Relaxed structures from a DFT study of CH3CHNCH3 adsorbed on Al/Sc-terminated Al3Sc(111)

They can include metastable forms and reference structures, such as a clean host or a free molecule. Learned potentials proposed many of the starting structures, and made any amorphous part.

A slab (Al48C3H7NSc16), relaxed in rev-vdW-DF2 with the first 32 atoms held:
75
Lattice="11.5808 0 0 -5.7904 10.0292 0 0 0 25" pbc="T T F"
Sc 0 0 6
Al 2.895 0 6
Sc 5.79 0 6
Al 8.686 0 6
Al -1.448 2.507 6
Al 1.448 2.507 6
Al 4.343 2.507 6
Al 7.238 2.507 6
Sc -2.895 5.015 6
Al 0 5.015 6
Sc 2.895 5.015 6
Al 5.79 5.015 6
Al -4.343 7.522 6
Al -1.448 7.522 6
Al 1.448 7.522 6
Al 4.343 7.522 6
Al 1.448 0.836 8.364
Al 4.343 0.836 8.364
Al 7.238 0.836 8.364
Al 10.133 0.836 8.364
Sc 0 3.343 8.364
Al 2.895 3.343 8.364
Sc 5.79 3.343 8.364
Al 8.686 3.343 8.364
Al -1.448 5.85 8.364
Al 1.448 5.85 8.364
Al 4.343 5.85 8.364
Al 7.238 5.85 8.364
Sc -2.895 8.358 8.364
Al 0 8.358 8.364
Sc 2.895 8.358 8.364
Al 5.79 8.358 8.364
Sc 2.901 1.678 10.722
Al -1.434 4.185 10.722
Al -2.887 6.706 10.741
Sc 0.002 6.692 10.728
Al 2.877 6.689 10.731
Sc 5.787 6.686 10.734
Al 1.43 9.182 10.73
Al 0.004 1.659 10.767
Al 5.79 1.702 10.763
Sc 8.682 1.665 10.754
Al 1.391 4.14 10.78
Al 4.365 4.168 10.758
Al 7.199 4.157 10.773
Al -4.35 9.202 10.768
Al -1.512 9.169 10.771
Al 4.273 9.156 10.863
Al -1.351 2.649 13.043
Sc -2.877 5.012 13.039
Sc 2.89 4.995 13.029
Sc -0.04 10.026 13.031
Al -4.195 7.502 13.083
Al 4.343 7.423 13.222
Al 1.487 7.544 13.186
Sc 5.734 9.986 13.2
Al 8.534 0.014 13.319
Al 1.449 2.514 13.274
Al 4.346 2.522 13.271
Al 7.2 2.506 13.251
Al 0.017 5.025 13.276
Al 5.778 4.986 13.258
Al -1.441 7.519 13.268
Al -2.901 10.005 13.261
N 4.071 10 14.707
C 4.736 8.71 14.902
H 5.843 8.896 15.111
H 9.459 1.841 15.604
C 9.837 0.845 15.887
H 3.186 7.665 16.02
C 4.261 7.888 16.104
H 4.806 6.933 16.158
H 10.85 0.975 16.31
H 9.176 0.445 16.675
H 4.43 8.428 17.051

A slab (Al48C3H7NSc16), relaxed in rev-vdW-DF2 with the first 32 atoms held:
75
Lattice="11.5808 0 0 -5.7904 10.0292 0 0 0 25" pbc="T T F"
Sc 0 0 6
Al 2.895 0 6
Sc 5.79 0 6
Al 8.686 0 6
Al -1.448 2.507 6
Al 1.448 2.507 6
Al 4.343 2.507 6
Al 7.238 2.507 6
Sc -2.895 5.015 6
Al 0 5.015 6
Sc 2.895 5.015 6
Al 5.79 5.015 6
Al -4.343 7.522 6
Al -1.448 7.522 6
Al 1.448 7.522 6
Al 4.343 7.522 6
Al 1.448 0.836 8.364
Al 4.343 0.836 8.364
Al 7.238 0.836 8.364
Al 10.133 0.836 8.364
Sc 0 3.343 8.364
Al 2.895 3.343 8.364
Sc 5.79 3.343 8.364
Al 8.686 3.343 8.364
Al -1.448 5.85 8.364
Al 1.448 5.85 8.364
Al 4.343 5.85 8.364
Al 7.238 5.85 8.364
Sc -2.895 8.358 8.364
Al 0 8.358 8.364
Sc 2.895 8.358 8.364
Al 5.79 8.358 8.364
Sc 2.901 1.681 10.716
Sc 8.682 1.673 10.729
Al -1.43 4.179 10.738
Al -2.885 6.705 10.727
Sc 0.001 6.691 10.728
Al 2.873 6.686 10.73
Al 1.437 9.186 10.734
Al 0.002 1.663 10.774
Al 5.792 1.706 10.764
Al 1.393 4.14 10.767
Al 4.362 4.171 10.757
Al 7.199 4.163 10.769
Sc 5.783 6.69 10.752
Al -4.36 9.21 10.777
Al -1.513 9.171 10.781
Al 4.278 9.159 10.863
Sc 5.772 0.008 13.035
Sc -2.893 5.034 13.037
Sc 2.871 4.984 13.029
Al -1.398 2.641 13.082
Al -4.174 7.54 13.05
Al 8.611 0.068 13.228
Al 1.427 2.517 13.245
Al 5.763 4.973 13.236
Al 1.487 7.552 13.183
Sc 5.7 9.989 13.239
Al 4.343 2.515 13.267
Al 7.213 2.518 13.271
Al -0.005 5.012 13.259
Al 4.297 7.38 13.289
Al -1.427 7.531 13.278
Al -2.898 10.024 13.265
N 4.959 8.539 14.713
C 4.027 9.643 14.972
H 3.07 9.247 15.377
H -0.24 1.074 15.629
H 6.187 7.067 15.597
C 10.355 0.668 15.939
C 5.558 7.918 15.905
H 9.662 1.521 15.998
H 6.202 8.621 16.457
H 4.776 7.538 16.588
H 10.489 0.265 16.957

A slab (Al48C3H7NSc16), relaxed in rev-vdW-DF2 with the first 32 atoms held:
75
Lattice="11.5808 0 0 -5.7904 10.0292 0 0 0 25" pbc="T T F"
Sc 0 0 6
Al 2.895 0 6
Sc 5.79 0 6
Al 8.686 0 6
Al -1.448 2.507 6
Al 1.448 2.507 6
Al 4.343 2.507 6
Al 7.238 2.507 6
Sc -2.895 5.015 6
Al 0 5.015 6
Sc 2.895 5.015 6
Al 5.79 5.015 6
Al -4.343 7.522 6
Al -1.448 7.522 6
Al 1.448 7.522 6
Al 4.343 7.522 6
Al 1.448 0.836 8.364
Al 4.343 0.836 8.364
Al 7.238 0.836 8.364
Al 10.133 0.836 8.364
Sc 0 3.343 8.364
Al 2.895 3.343 8.364
Sc 5.79 3.343 8.364
Al 8.686 3.343 8.364
Al -1.448 5.85 8.364
Al 1.448 5.85 8.364
Al 4.343 5.85 8.364
Al 7.238 5.85 8.364
Sc -2.895 8.358 8.364
Al 0 8.358 8.364
Sc 2.895 8.358 8.364
Al 5.79 8.358 8.364
Al -0.022 1.684 10.735
Al 5.803 1.684 10.724
Sc 8.678 1.671 10.749
Al -1.443 4.175 10.732
Al 7.206 4.174 10.749
Sc -0.008 6.707 10.694
Sc 5.801 6.716 10.688
Sc 2.893 1.699 10.806
Al 1.406 4.162 10.828
Al 4.365 4.182 10.805
Al -2.897 6.742 10.757
Al 2.896 6.677 10.805
Al -4.321 9.197 10.757
Al -1.476 9.193 10.752
Al 1.482 9.164 10.757
Al 4.296 9.163 10.761
Sc 8.683 5.015 13.027
Sc 0.01 10.011 13.025
Sc 5.756 9.99 13.032
Al -0.107 5.067 13.085
Al 5.864 5.057 13.113
Al -1.43 2.512 13.221
Al 4.483 2.531 13.209
Al 7.225 2.504 13.241
Al 1.465 7.523 13.237
Al 4.317 7.502 13.236
Al -2.923 9.978 13.212
Al 2.88 9.97 13.247
Al 1.311 2.415 13.308
Sc 2.89 4.872 13.26
Al -4.329 7.531 13.258
Al -1.472 7.538 13.259
N 2.05 3.506 14.759
C 3.461 3.196 14.98
H 3.57 2.128 15.29
H 0.188 3.853 15.69
H 4.04 5.156 15.785
C 1.239 3.688 15.973
H 5.237 3.869 16.028
C 4.157 4.078 16.012
H 1.287 2.792 16.619
H 1.569 4.562 16.557
H 3.763 3.919 17.03

A slab (Al48C3H7NSc16), relaxed in rev-vdW-DF2 with the first 32 atoms held:
75
Lattice="11.5808 0 0 -5.7904 10.0292 0 0 0 25" pbc="T T F"
Sc 0 0 6
Al 2.895 0 6
Sc 5.79 0 6
Al 8.686 0 6
Al -1.448 2.507 6
Al 1.448 2.507 6
Al 4.343 2.507 6
Al 7.238 2.507 6
Sc -2.895 5.015 6
Al 0 5.015 6
Sc 2.895 5.015 6
Al 5.79 5.015 6
Al -4.343 7.522 6
Al -1.448 7.522 6
Al 1.448 7.522 6
Al 4.343 7.522 6
Al 1.448 0.836 8.364
Al 4.343 0.836 8.364
Al 7.238 0.836 8.364
Al 10.133 0.836 8.364
Sc 0 3.343 8.364
Al 2.895 3.343 8.364
Sc 5.79 3.343 8.364
Al 8.686 3.343 8.364
Al -1.448 5.85 8.364
Al 1.448 5.85 8.364
Al 4.343 5.85 8.364
Al 7.238 5.85 8.364
Sc -2.895 8.358 8.364
Al 0 8.358 8.364
Sc 2.895 8.358 8.364
Al 5.79 8.358 8.364
Sc 2.914 1.668 10.692
Al -1.44 4.192 10.729
Al 1.433 4.169 10.737
Al 2.895 6.707 10.745
Sc 5.8 6.669 10.697
Al 1.444 9.182 10.725
Al 0 1.713 10.821
Al 5.799 1.7 10.756
Sc 8.705 1.669 10.796
Al 4.385 4.152 10.752
Al 7.218 4.161 10.756
Al -2.907 6.743 10.756
Sc -0.004 6.687 10.756
Al -4.354 9.199 10.796
Al -1.499 9.175 10.762
Al 4.311 9.173 10.813
Sc 2.894 5.005 13.026
Sc -2.918 5.061 13.026
Sc -0.032 10.025 13.026
Al 1.546 2.555 13.1
Al 4.329 7.406 13.124
Sc 11.485 0.048 13.231
Al 7.195 2.533 13.22
Al -0.019 4.976 13.225
Al 1.464 7.543 13.24
Al -4.34 7.552 13.237
Al 2.815 9.939 13.204
Al -2.914 10.013 13.249
Al 4.368 2.522 13.254
Al -1.495 2.649 13.32
Al 5.78 4.987 13.251
Al -1.484 7.549 13.267
N 10.605 1.49 14.754
C 9.852 0.255 14.916
H 4.79 9.425 15.119
H 0.406 2.783 15.693
H 8.132 1.011 16.016
C -0.252 1.94 15.95
C 8.881 0.208 16.099
H 2.561 9.273 16.127
H 0.375 1.128 16.363
H -0.947 2.278 16.738
H 9.41 0.331 17.06
